Relaxed structures: Fm-3m Pt(111) on Pm-3m BaZrO3(110)

11 cells of Pt(111) on 3 of BaZrO3(110), with [2-31] along [1-11]; the film is strained by +3.9% and −2.6% in the plane and −0.8% along its normal. The learned potential PET-MAD placed the film on the substrate, for up to three pairs of terminations. DFT then relaxed up to 6 Å on each side of the interface, with the rest of the substrate held and the rest of the film rigid, and the same atoms of each slab alone.

The interface (Ba21O63Pt66Zr21), relaxed in r2SCAN+rVV10:
171
Lattice="4.1947 5.9322 0 -8.3894 5.9322 0 0 0 46.08" pbc="T T F"
O -6.289 4.788 6.535
O -2.095 4.788 6.535
O 2.1 4.788 6.535
Ba 0.002 0.053 7.529
O 0.003 2.798 7.477
Ba -4.193 5.985 7.529
Ba 0.002 5.985 7.529
O -4.192 8.73 7.477
O 0.003 8.73 7.477
Zr -2.096 3.191 7.602
Zr 2.099 3.191 7.602
Zr -2.096 9.123 7.602
O -6.291 7.266 8.923
O -2.097 7.266 8.923
O 2.098 7.266 8.923
O -2.099 4.259 9.249
O 2.096 4.259 9.249
O -2.099 10.191 9.249
O -4.194 5.914 10.531
O 0.001 5.914 10.531
Zr -6.292 5.969 10.533
Zr -2.097 5.969 10.533
Zr 2.097 5.969 10.533
O -4.194 11.846 10.531
Ba -4.194 2.973 10.579
Ba 0.001 2.973 10.579
Ba -4.194 8.905 10.579
O -2.097 1.483 12.031
O -6.292 4.449 12.031
O -2.097 4.449 12.031
O 2.097 4.449 12.031
O -6.292 7.415 12.031
O -2.097 7.415 12.031
Ba 0 0 13.514
O -4.195 2.966 13.514
Zr -2.097 2.966 13.514
O 0 2.966 13.514
Zr 2.097 2.966 13.514
Ba -4.195 5.932 13.514
Ba 0 5.932 13.514
O -4.195 8.898 13.514
Zr -2.097 8.898 13.514
O -2.097 1.483 14.997
O -6.292 4.449 14.997
O -2.097 4.449 14.997
O 2.097 4.449 14.997
O -6.292 7.415 14.997
O -2.097 7.415 14.997
O 0 0 16.48
Ba -4.195 2.966 16.48
Ba 0 2.966 16.48
Zr -6.292 5.932 16.48
O -4.195 5.932 16.48
Zr -2.097 5.932 16.48
O 0 5.932 16.48
Zr 2.097 5.932 16.48
Ba -4.195 8.898 16.48
O -2.097 1.483 17.963
O -6.292 4.449 17.963
O -2.097 4.449 17.963
O 2.097 4.449 17.963
O -6.292 7.415 17.963
O -2.097 7.415 17.963
Ba 0 0 19.446
O -4.195 2.966 19.446
Zr -2.097 2.966 19.446
O 0 2.966 19.446
Zr 2.097 2.966 19.446
Ba -4.195 5.932 19.446
Ba 0 5.932 19.446
O -4.195 8.898 19.446
Zr -2.097 8.898 19.446
O -2.097 1.483 20.929
O -6.292 4.449 20.929
O -2.097 4.449 20.929
O 2.097 4.449 20.929
O -6.292 7.415 20.929
O -2.097 7.415 20.929
O 0 0.005 22.396
Ba -4.191 2.975 22.413
Ba 0.002 2.964 22.401
Zr -6.292 5.928 22.41
O -4.191 5.929 22.398
Zr -2.096 5.944 22.398
O 0.004 5.935 22.395
Zr 2.103 5.939 22.403
Ba -4.192 8.894 22.415
O -2.087 4.328 23.773
O 2.126 4.313 23.792
O -2.11 10.234 23.771
O -6.278 7.296 24
O -2.098 7.338 23.988
O 2.094 7.33 23.999
O -0.005 2.843 25.186
Ba 4.155 5.934 25.324
Ba -4.182 5.956 25.323
Ba 0.032 6.019 25.269
O -4.202 8.805 25.335
O 0.028 8.868 25.263
Zr 2.069 3.006 25.362
Zr -2.069 3.091 25.364
Zr -2.091 8.966 25.382
O -6.306 4.843 26.313
O -1.976 4.896 26.344
O 1.956 4.739 26.413
Pt -6.7 7.481 28.186
Pt -1.8 7.953 28.152
Pt -1.062 2.519 28.251
Pt 1.327 4.244 28.283
Pt -6.364 4.751 28.306
Pt -1.509 5.217 28.28
Pt -4.424 9.023 28.328
Pt -3.782 3.624 28.366
Pt -4.073 6.382 28.437
Pt 0.834 6.939 28.358
Pt 3.664 5.843 28.467
Pt 0.582 2.737 30.481
Pt 0.143 5.4 30.494
Pt -2.127 3.776 30.585
Pt 2.863 4.357 30.616
Pt -4.764 4.887 30.605
Pt -7.378 5.978 30.602
Pt -2.454 6.496 30.591
Pt 2.455 7.043 30.608
Pt -5.155 7.61 30.612
Pt -0.227 8.108 30.608
Pt -2.854 9.197 30.571
Pt -0.093 1.27 32.785
Pt -2.759 2.338 32.824
Pt -0.468 3.952 32.759
Pt -3.145 5.027 32.828
Pt 1.79 5.579 32.803
Pt -5.817 6.122 32.798
Pt -0.852 6.634 32.791
Pt -3.513 7.73 32.815
Pt -6.215 8.818 32.798
Pt -1.247 9.349 32.801
Pt -3.918 10.43 32.82
Pt -1.134 2.49 35.017
Pt -3.804 3.569 35.017
Pt 1.154 4.108 35.017
Pt -6.473 4.647 35.017
Pt -1.516 5.186 35.017
Pt 3.442 5.726 35.017
Pt -4.185 6.265 35.017
Pt 0.772 6.804 35.017
Pt -6.855 7.344 35.017
Pt -1.897 7.883 35.017
Pt -4.566 8.961 35.017
Pt 0.489 2.634 37.244
Pt -2.181 3.713 37.244
Pt 2.777 4.252 37.244
Pt -4.85 4.791 37.244
Pt 0.107 5.331 37.244
Pt -7.52 5.87 37.244
Pt -2.562 6.409 37.244
Pt 2.395 6.949 37.244
Pt -5.231 7.488 37.244
Pt -0.274 8.027 37.244
Pt -2.943 9.106 37.244
Pt -0.177 1.154 39.507
Pt -2.846 2.232 39.507
Pt -0.558 3.85 39.507
Pt -3.228 4.929 39.507
Pt 1.73 5.468 39.507
Pt -5.897 6.008 39.507
Pt -0.94 6.547 39.507
Pt -3.609 7.625 39.507
Pt -6.278 8.704 39.507
Pt -1.321 9.243 39.507
Pt -3.99 10.322 39.507

The strained slab of Fm-3m Pt(111) alone (Pt66), relaxed in r2SCAN+rVV10:
66
Lattice="4.1947 5.9322 0 -8.3894 5.9322 0 0 0 25.6" pbc="T T F"
Pt -0.99 2.522 7.249
Pt -3.66 3.6 7.249
Pt 1.299 4.14 7.248
Pt -6.33 4.679 7.249
Pt -1.372 5.219 7.249
Pt 3.585 5.758 7.248
Pt -4.041 6.297 7.249
Pt 0.917 6.836 7.249
Pt -6.712 7.375 7.248
Pt -1.754 7.915 7.249
Pt -4.424 8.993 7.248
Pt 0.627 2.652 9.498
Pt -2.042 3.73 9.498
Pt 2.915 4.27 9.498
Pt -4.712 4.809 9.498
Pt 0.246 5.348 9.497
Pt -7.381 5.888 9.498
Pt -2.424 6.427 9.498
Pt 2.534 6.967 9.498
Pt -5.093 7.506 9.497
Pt -0.136 8.045 9.498
Pt -2.805 9.123 9.498
Pt -0.041 1.182 11.705
Pt -2.711 2.26 11.704
Pt -0.423 3.878 11.704
Pt -3.092 4.957 11.704
Pt 1.865 5.496 11.705
Pt -5.761 6.035 11.704
Pt -0.804 6.575 11.704
Pt -3.473 7.653 11.704
Pt -6.143 8.732 11.704
Pt -1.185 9.271 11.704
Pt -3.855 10.35 11.704
Pt -1.093 2.409 13.915
Pt -3.762 3.487 13.915
Pt 1.196 4.027 13.915
Pt -6.431 4.566 13.915
Pt -1.474 5.105 13.915
Pt 3.484 5.644 13.915
Pt -4.143 6.184 13.915
Pt 0.814 6.723 13.915
Pt -6.813 7.262 13.915
Pt -1.855 7.802 13.915
Pt -4.525 8.88 13.915
Pt 0.531 2.553 16.142
Pt -2.139 3.632 16.142
Pt 2.818 4.171 16.142
Pt -4.808 4.71 16.142
Pt 0.149 5.249 16.142
Pt -7.478 5.789 16.142
Pt -2.52 6.328 16.142
Pt 2.437 6.867 16.142
Pt -5.19 7.407 16.142
Pt -0.232 7.946 16.142
Pt -2.902 9.024 16.142
Pt -0.135 1.073 18.404
Pt -2.804 2.151 18.404
Pt -0.516 3.769 18.404
Pt -3.186 4.848 18.404
Pt 1.772 5.387 18.404
Pt -5.855 5.926 18.404
Pt -0.898 6.466 18.404
Pt -3.567 7.544 18.404
Pt -6.236 8.623 18.404
Pt -1.279 9.162 18.404
Pt -3.948 10.241 18.404
